Relaxed structures: C2/c LuNbO4(110) on Fm-3m CaTe(100)

2 cells of LuNbO4(110) on 3 of CaTe(100), with [1-10] along [001]; the film is strained by +3.8% and −2.0% in the plane and −0.6% along its normal. The learned potential PET-MAD placed the film on the substrate, for up to three pairs of terminations. DFT then relaxed up to 6 Å on each side of the interface, with the rest of the substrate held and the rest of the film rigid, and the same atoms of each slab alone.

The interface (18 Ca, 16 Lu, 16 Nb, 64 O and 18 Te atoms), relaxed in r2SCAN+rVV10:
132
Lattice="4.497 4.497 0 -8.994 4.497 0 0 0 50.4" pbc="T T F"
Te -8.991 4.496 7.11
Te -4.494 4.496 7.11
Te 0.003 4.496 7.11
Ca -2.244 2.248 7.275
Ca -6.741 6.745 7.275
Ca -2.244 6.745 7.275
Ca -8.987 4.5 10.315
Ca -4.49 4.5 10.315
Ca 0.007 4.5 10.315
Te -2.246 2.25 10.367
Te -6.743 6.747 10.367
Te -2.246 6.747 10.367
Te 0 0 13.521
Ca -2.248 2.249 13.521
Ca 2.248 2.249 13.521
Te -4.497 4.497 13.521
Te 0 4.497 13.521
Ca -2.248 6.746 13.521
Ca 0 0 16.701
Te -2.248 2.249 16.701
Te 2.248 2.249 16.701
Ca -4.497 4.497 16.701
Ca 0 4.497 16.701
Te -2.248 6.746 16.701
Ca -2.196 2.307 19.822
Te -4.546 4.451 19.827
Te -0.033 0.021 19.946
Te 0.069 4.537 19.886
Ca -6.742 6.729 19.901
Ca -2.314 6.718 19.866
Te -2.457 6.622 22.943
Te -2.108 2.488 22.997
Ca -4.659 4.269 22.954
Ca 0.163 4.798 23.049
Te -6.743 6.685 23.205
Ca 4.43 4.527 23.263
O -5.085 3.618 25.336
O 0.092 5.009 25.354
O -0.517 0.874 25.451
Lu -1.332 3.303 25.82
Lu -5.79 5.725 25.995
O -4.124 7.081 26.215
O -2.071 5.276 26.428
Nb -0.275 6.606 26.381
O 2.377 3.201 26.584
O -2.991 2.494 26.947
Nb -4.618 8.776 26.86
O -7.374 4.973 27.21
O -0.322 2.767 27.57
O -4.753 4.989 27.705
Nb -3.07 5.752 27.971
Nb 1.368 3.404 28.143
O -1.135 6.907 28.13
O 3.388 4.643 28.485
O 0.889 5.104 28.801
O -3.555 7.394 28.851
Lu -1.962 2.152 29.058
Lu -6.365 4.375 29.121
O -2.263 4.533 29.14
O -6.738 6.724 29.256
O -0.205 3.075 30.209
O -4.726 5.353 30.315
Lu -0.619 5.478 30.338
Lu -5.091 7.754 30.361
O -3.392 2.504 30.698
O -7.861 4.755 30.76
O -1.382 0.81 31.014
O -5.879 3.059 31.014
Nb 0.603 1.956 31.482
Nb -3.894 4.205 31.482
O 2.239 2.736 31.831
O -2.258 4.985 31.831
O 0.391 4.9 32.225
O -4.106 7.148 32.225
Nb 2.035 5.671 32.566
Nb -2.462 7.92 32.566
O -0.47 2.322 33.036
O -4.967 4.57 33.036
O -2.975 2.867 33.344
O -7.472 5.115 33.344
Lu -1.259 4.394 33.727
Lu -5.756 6.643 33.727
O 2.827 4.52 33.789
O -1.67 6.769 33.789
Lu -0.007 0.972 34.94
Lu -4.503 3.221 34.94
O 0.402 5.349 34.881
O -4.095 7.598 34.881
O 1.717 2.497 35.329
O -2.78 4.746 35.329
O -0.789 3.048 35.629
O -5.286 5.296 35.629
Nb 1.196 4.194 36.096
Nb -3.301 6.443 36.096
O 2.832 4.974 36.446
O -1.665 7.222 36.446
O -3.513 2.64 36.84
O -8.01 4.889 36.84
Nb -1.869 3.412 37.181
Nb -6.366 5.66 37.181
O 0.123 4.56 37.651
O -4.374 6.808 37.651
O 2.114 2.856 37.959
O -2.383 5.104 37.959
O -1.008 2.264 38.34
O -5.505 4.512 38.34
Lu 3.815 4.404 38.351
Lu -0.682 6.653 38.351
O -3.522 3.082 39.557
Lu 0.621 3.236 39.562
O -8.019 5.33 39.557
Lu -3.876 5.484 39.562
O 2.267 4.771 39.904
O -2.23 7.019 39.904
O -0.203 5.274 40.41
O -4.7 7.523 40.41
Nb -2.805 1.882 40.778
Nb -7.302 4.131 40.778
O -1.106 2.688 40.962
O -5.603 4.936 40.962
O 1.532 2.795 41.62
O -2.966 5.044 41.62
Nb 3.29 3.41 42.04
Nb -1.207 5.659 42.04
O -3.839 2.362 42.304
O -8.336 4.611 42.304
Lu -0.203 2.18 42.72
Lu -4.7 4.429 42.72
O 2.732 5.139 42.66
O -1.765 7.388 42.66
O -0.772 4.325 43.234
O -5.269 6.574 43.234

The strained slab of C2/c LuNbO4(110) alone (16 Lu, 16 Nb and 64 O atoms), relaxed in r2SCAN+rVV10:
96
Lattice="4.497 4.497 0 -8.994 4.497 0 0 0 32" pbc="T T F"
O -0.533 1.03 7.189
O -5.03 3.278 7.189
Lu -1.087 3.202 7.676
Lu -5.584 5.45 7.676
O 0.479 4.708 7.75
O -4.018 6.957 7.75
O 2.559 3 8.092
O -1.938 5.249 8.092
Nb -0.076 6.45 8.378
Nb -4.573 8.699 8.378
O -2.803 2.578 8.755
O -7.3 4.827 8.755
O -0.196 2.681 9.416
O -4.693 4.929 9.416
Nb 1.507 3.491 9.605
Nb -2.99 5.74 9.605
O 3.403 4.603 9.992
O -1.094 6.851 9.991
O 0.927 5.119 10.45
O -3.569 7.368 10.45
Lu -1.901 2.135 10.8
O 2.232 2.278 10.816
Lu -6.398 4.384 10.8
O -2.265 4.527 10.816
O -0.274 3.115 11.998
O -4.771 5.364 11.998
Lu -0.61 5.467 12.003
Lu -5.107 7.715 12.003
O -3.398 2.504 12.379
O -7.895 4.753 12.379
O -1.396 0.81 12.681
O -5.893 3.058 12.681
Nb 0.589 1.956 13.149
Nb -3.908 4.204 13.149
O 2.226 2.736 13.498
O -2.271 4.984 13.498
O 0.377 4.899 13.892
O -4.12 7.148 13.892
Nb 2.022 5.671 14.233
Nb -2.475 7.919 14.233
O -0.484 2.321 14.703
O -4.981 4.57 14.703
O -2.989 2.866 15.011
O -7.486 5.115 15.011
Lu -1.272 4.394 15.394
Lu -5.769 6.642 15.394
O 2.813 4.52 15.456
O -1.684 6.768 15.456
O 0.388 5.349 16.548
O -4.109 7.597 16.548
Lu -0.02 0.972 16.607
Lu -4.517 3.22 16.607
O 1.703 2.497 16.996
O -2.794 4.745 16.996
O -0.803 3.048 17.295
O -5.3 5.296 17.295
Nb 1.182 4.194 17.764
Nb -3.315 6.442 17.764
O 2.819 4.973 18.113
O -1.678 7.222 18.113
O -3.527 2.64 18.507
O -8.024 4.888 18.507
Nb -1.883 3.411 18.848
Nb -6.38 5.66 18.848
O 0.109 4.559 19.318
O -4.388 6.808 19.318
O 2.101 2.855 19.626
O -2.396 5.104 19.626
O -1.022 2.263 20.007
Lu 3.802 4.404 20.018
O -5.519 4.512 20.007
Lu -0.695 6.652 20.018
O -3.535 3.081 21.224
Lu 0.607 3.235 21.229
O -8.033 5.33 21.224
Lu -3.89 5.484 21.229
O 2.253 4.77 21.571
O -2.244 7.019 21.571
O -0.217 5.274 22.076
O -4.714 7.522 22.076
Nb -2.819 1.882 22.445
Nb -7.316 4.13 22.445
O -1.119 2.687 22.629
O -5.617 4.936 22.629
O 1.518 2.795 23.286
O -2.979 5.043 23.286
Nb 3.276 3.41 23.707
Nb -1.221 5.658 23.707
O -3.852 2.362 23.971
O -8.349 4.61 23.971
O 2.718 5.139 24.327
O -1.779 7.387 24.327
Lu -0.217 2.18 24.387
Lu -4.713 4.428 24.387
O -0.786 4.325 24.901
O -5.283 6.573 24.901
